Relaxed structures: Cd3Ru on amorphous SiO2

The learned potential PET-MAD made the oxide and the electrode by melting and quenching. DFT then relaxed the atoms toward forces of 0.1 eV/Å.

A periodic stack of oxide and electrode (Cd47O68Ru15Si34), relaxed in r2SCAN:
164
Lattice="10.5 0 0 0 10.5 0 0 0 26.6212" pbc="T T T"
Si 4.85 1.833 0.006
Si 1.701 8.049 0.092
O 1.227 6.498 0.221
O 5.979 8.445 0.164
O 3.436 2.527 0.321
Si 4.508 9.183 0.32
O 8.44 9.607 0.333
O 7.758 3.945 0.521
Si 2.223 3.313 1.033
Si 7.359 8.651 1.035
O 5.928 2.13 1.166
O 1.299 9.012 1.341
O 8.184 7.319 1.548
Si 7.274 2.86 1.692
O 1.249 2.328 1.857
O 4.159 9.305 1.886
O 8.381 1.711 2.067
O 2.835 4.403 2.08
O 6.819 9.326 2.393
O 9.961 10.111 2.844
Si 1.035 9.599 2.852
Si 5.31 9.482 2.968
O 6.879 3.549 3.123
Si 8.456 6.955 3.101
Si 9.047 0.895 3.334
O 1.824 0.424 3.427
Si 1.208 1.953 3.433
O 5.311 0.449 3.618
O 9.624 5.858 3.588
Si 2.981 4.37 3.701
O 7.064 6.488 3.794
O 1.602 8.377 3.781
O 10.18 1.888 3.989
O 5.018 8.304 4.003
O 4.48 3.977 4.128
O 2.021 3.133 4.221
O 9.094 8.059 4.184
O 2.645 5.863 4.273
O 7.88 0.514 4.426
Si 5.991 3.561 4.497
Si 6.306 0.622 4.9
Si 2.157 7.303 4.867
Si 9.778 6.78 4.994
O 6.052 2.159 5.334
Si 7.021 6.187 5.401
O 6.557 4.657 5.553
Si 4.992 8.404 5.612
O 0.737 6.929 5.662
O 3.361 7.973 5.811
O 5.738 9.894 5.889
O 8.565 6.31 6.027
O 5.983 7.207 6.132
Cd 8.748 2.237 8.278
Cd 3.229 2.955 8.507
Cd 3.089 8.293 8.533
Cd 9.06 9.928 8.583
Cd 4.425 0.196 8.704
Cd 8.438 5.794 8.722
Cd 6.082 2.55 9.041
Cd 1.341 0.706 9.083
Cd 5.407 5.27 9.089
Cd 2.371 5.635 9.254
Cd 0.334 7.652 9.258
Cd 6.152 8.295 9.274
Cd 0.387 3.651 9.654
Ru 8.198 3.693 10.602
Cd 6.979 0.29 10.678
Ru 9.61 1.269 10.807
Ru 8.581 8.382 10.756
Ru 7.11 6.295 11.067
Ru 9.686 5.872 11.216
Cd 4.449 1.552 11.343
Cd 4.319 6.582 11.424
Cd 3.546 9.377 11.577
Cd 0.531 9.624 11.575
Cd 1.767 1.693 11.827
Cd 5.686 3.914 11.9
Cd 2.276 4.496 12.049
Cd 1.553 7.211 12.125
Ru 6.242 8.552 12.155
Ru 10.157 3.403 12.32
Ru 8.029 2.097 12.739
Ru 8.513 9.944 12.827
Ru 8.155 4.777 12.963
Ru 8.467 7.289 13.021
Ru 10.186 1.078 13.65
Cd 5.806 0.468 13.725
Ru 0.041 5.586 13.771
Cd 5.953 6.243 13.856
Cd 2.356 0.253 14.328
Cd 4.266 8.57 14.338
Cd 10.46 8.531 14.416
Cd 1.54 3.193 14.664
Ru 9.288 3.253 14.713
Cd 2.648 6.012 14.726
Cd 6.445 3.376 14.793
Cd 7.22 8.751 15.054
Ru 7.999 0.988 15.245
Cd 8.526 5.937 15.586
Cd 0.081 0.645 16.333
Cd 2.176 8.616 16.323
Cd 3.872 3.915 16.384
Cd 4.861 6.693 16.573
Cd 5.795 1.582 16.906
Cd 2.927 1.099 17.382
Cd 8.545 2.677 17.385
Cd 10.092 7.895 17.51
Cd 5.049 9.402 17.594
Cd 8.037 10.051 17.564
Cd 0.912 3.237 17.702
Cd 1.812 5.983 17.724
Cd 6.435 4.646 17.891
Cd 7.243 7.452 18.439
Cd 9.315 5.158 18.527
O 2.743 10.278 20.398
O 2.77 2.626 20.558
O 4.068 5.122 20.554
O 7.291 0.975 20.66
O 4.411 7.876 20.704
O 9.403 9.68 20.835
O 5.253 2.838 21.095
Si 3.948 9.404 21.119
O 5.044 0.117 21.191
Si 2.378 1.186 21.204
Si 3.847 3.652 21.255
O 0.771 1.149 21.356
Si 5.953 1.444 21.476
Si 4.351 6.431 21.517
Si 8.042 10.318 21.522
Si 10.313 0.008 21.952
O 6.98 9.28 22.196
O 5.66 5.98 22.445
O 3.076 6.489 22.538
O 3.402 9.128 22.628
O 8.965 0.614 22.66
O 3.149 1.18 22.663
O 3.323 3.949 22.784
O 6.499 1.685 22.996
O 0.616 9.592 23.004
Si 3.556 10.402 23.609
Si 3.026 5.309 23.659
Si 6.384 9.181 23.725
O 5.141 10.24 24.036
Si 5.734 6.184 24.104
O 5.718 7.792 24.133
O 1.607 5.364 24.437
Si 6.854 2.178 24.491
O 7.854 3.451 24.492
O 7.768 9.306 24.546
O 4.323 5.551 24.649
Si 0.872 9.834 24.585
O 2.383 10.455 24.746
O 6.975 5.701 25.069
O 10.114 0.165 25.198
O 5.432 2.453 25.239
O 0.881 8.445 25.375
O 7.644 1.153 25.466
Si 8.552 10.334 25.513
Si 8.074 4.589 25.636
O 9.616 5.183 25.625
Si 0.751 5.288 25.838
O 3.298 8.269 26.364
O 4.619 0.232 26.485
O 1.265 3.941 26.537

A periodic stack of oxide and electrode (Cd47O68Ru15Si34), relaxed in r2SCAN:
164
Lattice="10.5 0 0 0 10.5 0 0 0 27.3209" pbc="T T T"
O 1.285 6.324 0.065
O 3.482 0.438 0.253
O 2.507 4.013 0.743
O 5.117 8.968 0.995
Si 6.51 8.174 1.141
O 9.867 7.956 1.167
Si 0.359 6.691 1.354
O 7.657 9.254 1.48
Si 4.086 10.11 1.478
O 10.032 5.307 1.575
O 1.514 1.754 2.021
O 9.89 10.497 2.032
Si 9.131 9.069 2.109
O 2.823 9.295 2.091
Si 2.255 3.22 2.158
O 6.354 7.027 2.312
O 4.82 0.721 2.411
O 9.704 2.71 2.498
O 1.268 7.163 2.627
Si 0.07 1.321 2.681
Si 10.18 4.243 2.795
O 3.634 2.977 2.957
O 3.792 6.961 3.001
O 1.281 4.129 3.091
Si 2.556 8.024 3.057
Si 5.275 7.357 3.473
Si 4.368 1.691 3.617
O 8.909 8.5 3.62
O 5.385 8.997 3.757
O 9.403 4.992 3.965
O 0.302 0.859 4.235
O 5.588 2.31 4.505
O 2.441 8.694 4.53
O 3.413 0.806 4.576
O 8.312 2.32 4.72
O 7.057 4.585 5.107
O 5.543 7.053 5.074
Si 6.861 2.947 5.216
Si 8.658 8.395 5.224
Si 8.584 5.196 5.324
Si 5.66 8.7 5.363
Si 3.009 9.962 5.389
Si 0.193 0.23 5.729
O 8.674 6.8 5.664
O 7.209 9.018 5.723
O 9.807 9.362 5.857
O 4.411 9.436 6.129
Si 8.869 2.541 6.279
O 1.704 10.41 6.27
O 9.326 4.137 6.384
O 9.965 1.411 6.631
O 7.271 2.535 6.801
Cd 5.61 6.406 8.474
Cd 2.856 5.605 8.599
Cd 0.229 4.544 8.729
Cd 2.421 2.704 8.803
Cd 4.473 0.591 8.923
Cd 8.463 6.652 9.089
Cd 3.371 8.363 9.18
Cd 10.11 1.706 9.638
Cd 6.67 2.139 9.594
Cd 9.418 9.387 9.71
Cd 0.808 7.212 10.075
Cd 6.494 8.583 10.166
Cd 1.889 0.067 10.373
Cd 4.889 4.31 10.355
Cd 8.649 4.059 10.603
Cd 7.561 0.349 11.663
Cd 2.218 5.16 11.656
Cd 4.416 9.986 11.745
Cd 3.554 2.28 11.822
Cd 4.366 7.049 11.9
Cd 6.857 5.825 12.002
Cd 9.211 7.47 12.147
Cd 0.349 3.049 12.275
Ru 6.647 3.019 12.283
Cd 10.428 0.198 12.452
Cd 1.787 8.418 12.595
Ru 6.618 8.464 12.97
Ru 4.622 4.442 13.221
Ru 8.563 4.216 13.431
Ru 8.617 1.744 13.826
Cd 0.279 5.83 13.945
Cd 5.899 0.657 13.993
Cd 2.821 0.75 14.008
Ru 2.355 3.651 14.121
Ru 2.97 6.306 14.244
Ru 4.146 8.697 14.21
Ru 5.543 6.518 14.486
Cd 8.868 9.138 14.52
Ru 7.975 6.492 14.585
Ru 10.394 3.126 15.066
Cd 6.444 3.444 15.104
Cd 0.28 0.461 15.457
Cd 1.578 8.351 15.571
Ru 4.036 4.603 15.803
Cd 6.362 8.87 15.901
Ru 8.95 4.669 16.093
Ru 2.169 2.404 16.151
Cd 7.873 0.885 16.366
Ru 4.059 7.268 16.484
Cd 1.368 5.151 16.598
Cd 3.763 10.36 16.569
Cd 9.48 7.229 16.939
Cd 6.499 5.899 17.014
Cd 4.52 2.534 17.603
Cd 10.288 2.466 17.741
Cd 7.466 3.334 18.049
Cd 0.283 10.021 18.264
Cd 3.851 5.361 18.453
Cd 2.184 7.915 18.468
Cd 5.26 8.428 18.679
Cd 8.103 9.1 18.779
Cd 6.302 0.756 18.943
O 0.108 3.319 20.179
O 2.372 2.257 21.055
O 5.96 5.796 21.147
O 4.841 1.034 21.226
Si 0.78 2.261 21.293
O 8.46 4.414 21.326
O 0.22 0.744 21.393
Si 10.073 4.302 21.421
O 10.469 8.465 21.423
Si 3.816 2.248 21.742
O 4.521 3.678 21.731
O 0.144 5.803 21.713
Si 7.425 5.54 21.884
O 8.293 6.899 21.993
Si 9.896 7.159 22.216
Si 0.103 9.877 22.258
Si 5.19 4.986 22.389
O 0.257 3.261 22.505
Si 4.787 0.363 22.737
O 4.053 9.425 22.836
O 9.223 9.874 23.146
O 3.737 1.563 23.238
O 6.641 4.858 23.186
O 1.426 9.744 23.189
O 4.062 5.648 23.312
O 6.164 0.434 23.572
O 10.037 7.526 23.822
Si 2.785 9.194 23.859
O 2.683 7.631 24.256
Si 9.092 8.765 24.357
O 10.318 1.692 24.633
O 7.652 8.063 24.592
Si 3.739 6.47 24.675
O 5.13 7.179 25.123
Si 6.274 0.576 25.201
O 3.134 10.027 25.187
O 7.748 1.153 25.589
Si 6.398 8.041 25.622
O 9.511 9.7 25.639
Si 9.352 0.843 25.694
O 4.986 1.431 25.709
O 2.273 1.907 25.835
O 3.099 5.459 25.785
O 6.045 9.605 25.825
Si 0.722 2.355 25.871
Si 3.478 0.855 26.037
O 0.83 3.973 26.069
Si 1.938 4.934 26.822
O 10.193 1.561 26.942
O 6.834 7.44 27.06

A periodic stack of oxide and electrode (Cd47O68Ru15Si34), relaxed in r2SCAN:
164
Lattice="10.5 0 0 0 10.5 0 0 0 27.698" pbc="T T T"
Si 2.789 5.043 0.134
Si 1.302 9.242 0.219
O 0.545 1.829 0.299
O 0.693 7.791 0.499
Si 0.081 6.311 0.6
O 1.275 5.218 0.699
O 3.646 4.162 1.21
O 6.215 8.038 1.175
Si 3.744 2.523 1.302
O 1.29 10.15 1.553
Si 1.03 1.244 1.752
O 9.53 6.327 1.812
O 5.075 1.89 1.945
O 2.429 1.985 2.09
O 6.87 10.433 2.33
Si 6.624 8.82 2.531
O 10.369 1.435 2.861
Si 6.075 1.196 3.003
O 8.024 8.153 3.098
Si 9.144 6.965 3.241
O 5.254 8.685 3.413
O 6.998 2.387 3.616
O 0.095 7.277 3.972
O 8.475 5.769 4.095
O 4.203 3.55 4.206
O 5.315 0.543 4.296
O 10.088 3.587 4.28
O 2.904 10.18 4.324
Si 10.184 1.963 4.393
O 1.966 5.205 4.471
Si 4.448 9.655 4.455
Si 3.496 4.865 4.928
O 4.237 6.3 4.975
Si 9.255 4.736 5.063
Si 1.004 6.424 5.055
O 1.008 1.474 5.152
O 8.779 1.55 5.188
Si 7.442 2.541 5.185
Si 2.268 0.541 5.612
Si 4.444 2.785 5.692
O 8.036 3.948 5.798
O 2.018 7.393 5.85
O 4.434 8.79 5.841
O 10.339 5.614 5.926
O 3.504 1.547 6.041
O 6.023 2.464 6.023
Si 3.675 7.352 6.17
O 3.752 4.122 6.422
O 1.875 10.146 6.835
Cd 4.281 5.967 8.263
Cd 7.002 4.992 8.408
Cd 6.34 7.946 8.36
Cd 9.141 6.875 8.614
Cd 2.428 10.188 8.818
Cd 7.941 9.942 9.438
Cd 4.994 3.51 9.825
Cd 0.264 8.708 9.883
Cd 2.57 5.002 10.342
Cd 3.953 8.156 10.333
Cd 8.77 4.495 10.536
Cd 7.329 2.095 10.603
Cd 2.677 2.034 10.687
Cd 10.41 1.303 11.148
Cd 5.081 0.379 11.315
Ru 2.142 9.973 11.476
Cd 9.222 7.038 11.746
Cd 6.491 8.261 11.659
Cd 1.727 7.163 12.137
Cd 0.587 4.167 12.19
Ru 8.176 10.44 12.189
Cd 4.59 6.008 12.418
Ru 10.265 9.425 12.635
Ru 8.784 2.789 12.91
Ru 4.027 8.814 13.064
Cd 5.9 2.831 13.218
Cd 7.596 5.311 13.259
Cd 3.543 1.08 13.722
Ru 6.088 10.191 13.853
Cd 2.865 4.02 14.044
Ru 8.102 8.298 13.957
Cd 0.643 1.552 14.06
Ru 1.779 9.397 14.07
Ru 8.127 1.03 14.497
Ru 5.9 7.469 14.451
Cd 0.109 7.212 14.832
Cd 3.046 6.956 14.887
Cd 10.228 4.353 14.957
Ru 5.352 5.067 14.98
Ru 9.707 9.861 15.141
Ru 7.66 3.342 15.407
Ru 5.949 1.45 15.737
Cd 4.193 9.602 15.882
Cd 7.978 6.176 15.962
Cd 3.44 2.301 16.377
Cd 7.175 9.466 16.424
Cd 1.458 0.16 16.668
Cd 9.402 1.613 16.88
Ru 5.763 3.822 17.101
Cd 3.046 5.107 17.083
Cd 5.282 6.942 17.13
Cd 2.214 7.999 17.468
Cd 9.773 8.754 17.689
Cd 8.489 4.098 18.019
Cd 0.259 5.876 17.987
Cd 1.102 2.965 18.225
Cd 6.251 1.349 18.413
Cd 3.436 0.166 18.965
Cd 3.913 3.08 19.247
Cd 5.896 8.968 19.21
Cd 6.011 5.208 19.411
Cd 8.18 7.068 19.374
O 7.857 1.103 20.584
O 10.234 2.328 20.806
O 10.404 10.149 21.061
Si 9.435 0.959 21.191
O 0.404 7.452 21.287
O 0.957 4.717 21.475
Si 0.155 3.373 21.972
Si 0.168 8.876 22.079
O 6.315 10.128 22.107
Si 7.239 0.97 22.152
Si 0.97 6.196 22.182
O 8.798 0.966 22.703
O 2.459 6.62 22.681
O 9.34 3.917 22.782
O 9.293 8.752 22.917
O 0.989 2.459 23.031
O 4.228 8.569 23.023
O 1.523 9.031 23.012
O 6.424 2.009 23.109
Si 5.58 9.381 23.376
O 10.486 6.135 23.475
Si 2.756 8.023 23.47
O 6.783 8.415 23.92
Si 9.708 4.843 24.077
Si 8.36 8.783 24.225
O 5.141 0.098 24.37
Si 5.728 1.619 24.55
Si 0.835 2.541 24.65
O 8.399 5.266 24.914
O 8.339 10.237 24.906
O 4.654 2.731 24.983
O 0.316 4.049 24.963
O 2.769 7.735 25.07
O 2.229 2.069 25.271
O 8.994 7.775 25.295
O 10.267 1.585 25.367
O 6.727 1.526 25.817
Si 8.534 6.433 26.046
Si 3.436 2.772 26.053
Si 7.661 0.292 26.266
O 2.942 4.268 26.41
O 5.012 8.079 26.388
Si 3.445 7.823 26.55
O 7.183 6.771 26.837
O 0.421 9.988 26.784
Si 10.276 0.97 26.857
O 9.723 5.94 26.994
O 6.988 9.528 26.967
O 8.734 0.874 27.308
Si 6.35 8.092 27.276
O 3.759 2.008 27.44
O 2.802 9.064 27.354
O 3.328 6.52 27.498

A periodic stack of oxide and electrode (Cd47O68Ru15Si34), relaxed in r2SCAN:
164
Lattice="10.5 0 0 0 10.5 0 0 0 26.8333" pbc="T T T"
Si 7.901 3.973 0.221
O 6.624 4.965 0.216
Si 5.092 5.396 0.525
O 0.653 2.758 0.652
O 9.266 4.7 0.692
O 3.214 2.023 0.754
O 9.299 9.558 1.033
O 7.695 2.73 1.248
O 1.274 5.274 1.229
Si 0.126 4.131 1.347
O 4.966 6.798 1.341
Si 3.937 8.05 1.318
O 4.461 4.251 1.472
Si 4.085 2.747 1.896
O 2.495 7.56 1.856
O 10.344 7.335 1.979
O 5.421 1.855 2.061
Si 1.267 6.585 2.189
O 4.483 9.241 2.257
Si 9.716 8.764 2.378
Si 6.91 2.234 2.572
O 10.361 3.921 2.941
O 3.156 2.853 3.213
O 8.34 8.685 3.231
O 0.356 9.444 3.305
O 7.757 1.063 3.353
O 7.606 6.161 3.621
O 6.695 3.41 3.686
O 1.294 6.018 3.721
Si 4.793 9.4 3.819
O 1.026 1.339 3.873
Si 7.403 7.726 4.099
O 5.244 0.402 4.234
Si 0.456 4.72 4.235
O 5.915 8.297 4.213
Si 2.159 2.385 4.383
Si 0.502 10.462 4.552
O 3.433 9.255 4.684
Si 8.195 0.906 4.938
O 1.434 3.693 5.019
Si 8.207 5.773 5.118
O 9.54 0.116 5.185
O 9.709 5.205 5.156
Si 6.922 3.277 5.29
O 3.005 1.529 5.457
O 8.303 2.433 5.497
O 8.024 7.348 5.61
Si 5.574 0.779 5.801
O 1.436 10.057 5.837
Si 3.036 10.412 5.792
O 7.086 0.175 5.898
O 7.178 4.76 5.869
O 5.714 2.406 5.959
O 4.439 0.014 6.697
Cd 7.396 7.769 8.063
Cd 4.846 6.378 8.548
Cd 7.45 4.941 8.722
Cd 8.624 2.304 8.786
Cd 3.362 3.271 8.76
Cd 1.465 0.719 9.147
Cd 9.921 6.841 9.104
Cd 8.922 9.888 9.128
Cd 2.145 5.871 9.427
Cd 3.003 8.699 9.512
Cd 0.575 3.481 9.783
Cd 6.029 8.906 10.229
Cd 4.297 0.85 10.275
Cd 5.613 3.656 10.517
Cd 6.989 1.161 11.066
Ru 9.785 1.302 11.078
Ru 8.535 3.879 11.091
Cd 0.565 9.347 11.271
Cd 7.872 6.636 11.366
Ru 0.107 5.649 11.499
Cd 4.86 6.424 11.731
Cd 2.924 4.265 11.95
Cd 2.031 1.441 11.963
Cd 2.166 7.379 12.129
Cd 8.371 9.391 12.264
Cd 4.359 9.351 12.452
Ru 0.105 3.328 12.579
Ru 6.543 4.604 12.989
Ru 8.196 2.434 13.165
Cd 5.025 2.263 13.254
Ru 8.911 5.086 13.415
Ru 10.014 7.346 13.405
Cd 10.238 0.616 13.855
Cd 6.532 7.535 13.905
Cd 1.414 5.362 14.12
Cd 6.63 0.093 14.429
Ru 4.518 5.239 14.421
Cd 2.667 10.426 14.4
Ru 3.568 7.518 14.502
Cd 2.495 2.812 14.599
Ru 1.216 8.029 14.998
Ru 6.913 2.907 15.22
Cd 10.025 3.293 15.257
Ru 7.263 5.279 15.471
Cd 8.814 8.839 15.471
Ru 9.653 6.095 15.751
Ru 8.548 1.141 16.153
Cd 4.602 3.616 16.613
Cd 2.607 5.898 16.63
Cd 5.366 6.838 16.616
Cd 0.671 10.211 16.552
Cd 3.634 9.219 16.776
Cd 5.945 1.083 17.289
Cd 8.287 3.741 17.501
Cd 0.407 7.593 17.75
Cd 2.909 1.515 17.758
Cd 7.961 6.914 17.819
Cd 10.464 1.905 18.015
Cd 0.517 4.669 18.015
Cd 8.291 9.879 18.224
Cd 5.705 8.916 18.887
Cd 3.047 7.54 19.209
O 5.34 4.002 19.862
O 3.029 2.243 20.822
O 7.885 3.265 20.87
Si 4.122 3.516 20.903
O 0.218 3.283 21.024
Si 6.455 4.043 21.12
O 2.819 4.542 21.108
O 9.407 1.047 21.295
Si 1.814 3.246 21.43
O 0.32 9.129 21.355
Si 9.267 2.659 21.536
O 6.794 5.56 21.6
O 9.011 6.967 21.693
O 5.286 3.377 22.102
Si 10.139 10.411 22.177
Si 9.997 8.071 22.329
Si 7.783 6.37 22.594
O 1.746 2.983 23.029
O 9.175 9.361 23.011
O 9.059 2.877 23.122
O 0.643 0.603 23.242
O 7.168 7.648 23.371
O 0.376 7.298 23.452
O 8.32 5.346 23.716
O 2.606 5.235 23.806
Si 1.643 4.018 24.245
Si 9.047 4.017 24.265
O 3.765 7.485 24.299
O 5.469 9.493 24.445
O 0.094 4.374 24.58
Si 6.806 8.524 24.679
Si 0.903 0.164 24.785
O 1.557 9.191 24.792
Si 3.126 6.175 24.992
Si 0.805 7.764 24.954
Si 4.622 8.396 25.314
O 8.22 3.469 25.54
O 10.017 0.156 25.609
O 1.861 1.114 25.62
O 2.309 3.567 25.635
O 7.838 9.352 25.565
O 1.755 6.707 25.704
O 5.988 7.54 25.707
O 10.003 7.989 25.876
O 4.168 5.52 26.028
Si 9.274 9.388 26.262
Si 1.98 2.352 26.63
O 3.807 8.708 26.669

A periodic stack of oxide and electrode (Cd47O68Ru15Si34), relaxed in r2SCAN:
164
Lattice="10.5 0 0 0 10.5 0 0 0 27.4099" pbc="T T T"
Si 0.698 6.724 0.117
O 1.327 2.441 0.324
Si 0.39 3.783 0.492
O 4.576 8.688 0.555
O 7.352 10.261 0.598
O 0.925 5.268 0.809
O 0.852 10.374 0.827
O 0.234 7.818 1.228
Si 5.583 5.771 1.376
O 6.829 6.879 1.53
O 4.094 6.377 1.599
O 9.812 3.533 1.69
Si 3.923 7.99 1.848
Si 0.95 9.132 1.873
Si 7.46 0.239 2.109
O 2.466 8.624 2.134
O 6.329 1.449 2.158
O 8.947 0.809 2.428
O 6.165 4.95 2.704
Si 7.305 6.152 2.941
O 8.831 5.638 3.001
Si 9.622 4.231 3.143
O 4.8 8.268 3.148
O 7.181 9.532 3.177
O 0.261 9.665 3.262
Si 5.531 1.699 3.517
Si 10.032 0.586 3.628
O 0.731 1.708 3.803
O 4.165 2.515 3.848
O 0.585 4.327 3.879
O 5.134 0.216 4.042
Si 6.133 8.55 3.987
O 8.746 3.298 4.127
O 6.992 7.159 4.167
O 6.587 2.255 4.599
Si 0.933 3.019 4.792
O 9.145 0.811 5.005
Si 3.727 2.35 5.443
Si 8.934 2.383 5.47
O 2.35 3.136 5.534
O 5.553 8.868 5.524
Si 5.013 10.395 5.642
O 3.62 0.757 5.916
O 10.381 2.869 6.033
Si 6.347 2.22 6.207
O 4.918 2.999 6.401
O 6.102 0.66 6.593
O 7.835 2.67 6.657
Cd 9.035 6.811 6.817
Cd 1.005 6 7.751
Cd 6.809 7.209 8.499
Cd 0.507 3.074 9.012
Cd 3.156 4.104 9.237
Cd 7.833 9.782 9.269
Cd 8.494 5.07 9.591
Cd 4.883 9.224 9.556
Cd 2.926 7.22 9.671
Cd 9.853 7.789 9.746
Cd 8.582 1.9 9.825
Cd 3.01 1.129 9.985
Cd 5.881 1.35 10.24
Cd 5.501 5.455 10.288
Ru 0.881 5.435 10.437
Cd 0.29 0.704 11.52
Ru 1.806 3.136 11.552
Ru 4.426 3.183 11.584
Ru 9.783 3.573 11.62
Ru 3.094 5.355 11.839
Cd 7.141 3.81 11.92
Ru 9.37 6.14 12.045
Cd 1.266 7.681 12.121
Cd 4.399 7.789 12.252
Cd 8.99 8.939 12.309
Cd 6.29 9.864 12.629
Cd 2.866 0.905 12.983
Ru 0.941 4.908 13.095
Cd 8.429 1.489 13.212
Cd 5.254 5.128 13.604
Cd 5.563 1.991 13.735
Ru 0.516 2.508 13.746
Ru 2.939 3.547 13.861
Ru 9.142 4.373 14.076
Cd 7.577 6.728 14.121
Ru 2.819 6.293 14.293
Cd 2.315 9.038 14.504
Cd 10.462 7.107 14.657
Cd 10.315 0.007 14.906
Cd 4.982 8.169 15.045
Ru 0.898 4.536 15.603
Cd 4.125 0.336 15.701
Cd 6.9 4.092 15.716
Cd 8.044 9.004 15.773
Ru 4.225 3.236 15.937
Cd 1.739 1.881 16.22
Cd 6.761 1.27 16.311
Cd 9.431 2.613 16.277
Ru 4.327 5.692 16.26
Cd 9.144 5.616 16.845
Ru 6.501 6.711 16.797
Cd 1.892 6.965 16.937
Cd 0.348 9.259 17.558
Cd 5.874 9.409 17.745
Cd 2.44 4.222 17.841
Cd 4.115 1.647 18.34
Cd 8.882 0.529 18.426
Cd 5.685 4.345 18.35
Cd 8.322 7.866 18.51
Cd 2.979 9.485 18.54
Cd 4.466 7.025 18.706
Cd 6.794 1.966 19.532
O 8.799 4.914 20.094
O 0.686 6.261 20.43
O 0.762 3.537 20.48
Si 10.348 4.869 20.713
O 1.913 1.108 21.439
O 1.936 8.746 21.472
Si 8.211 5.252 21.633
Si 1.377 7.173 21.643
Si 1.022 2.476 21.72
O 8.107 6.87 21.753
O 9.026 9.301 21.793
O 10.027 1.768 21.924
O 6.881 4.551 22.215
O 2.519 6.124 22.165
O 9.689 4.812 22.258
Si 1.803 10.194 22.294
Si 9.492 0.271 22.417
Si 9.104 7.86 22.581
O 0.145 7.371 22.656
O 1.803 3.507 22.808
O 4.313 4.305 23.038
O 0.379 10.248 23.11
O 8.1 0.592 23.153
Si 2.763 4.831 23.153
Si 5.875 4.016 23.402
O 2.857 10.368 23.509
O 6.213 2.428 23.642
O 8.647 7.714 24.124
Si 7.502 1.622 24.217
O 8.709 2.663 24.569
O 2.508 5.575 24.614
O 6.206 4.764 24.785
O 1.967 8.347 24.797
Si 2.428 9.919 25.013
Si 2.696 6.999 25.397
O 7.24 0.775 25.575
O 4.271 7.365 25.577
Si 8.803 7.437 25.708
O 1.388 0.438 25.765
O 3.771 9.951 25.898
O 6.227 8.969 25.966
Si 9.029 2.881 26.136
Si 6.858 4.953 26.245
O 7.712 6.326 26.177
O 10.198 6.818 26.259
O 8.723 8.956 26.302
O 10.208 3.938 26.429
Si 4.71 8.723 26.364
Si 7.429 9.917 26.456
O 7.689 3.618 26.709
O 9.632 1.472 26.778
O 2.171 6.988 26.928
Si 0.695 1.035 27.123
O 5.67 5.067 27.348
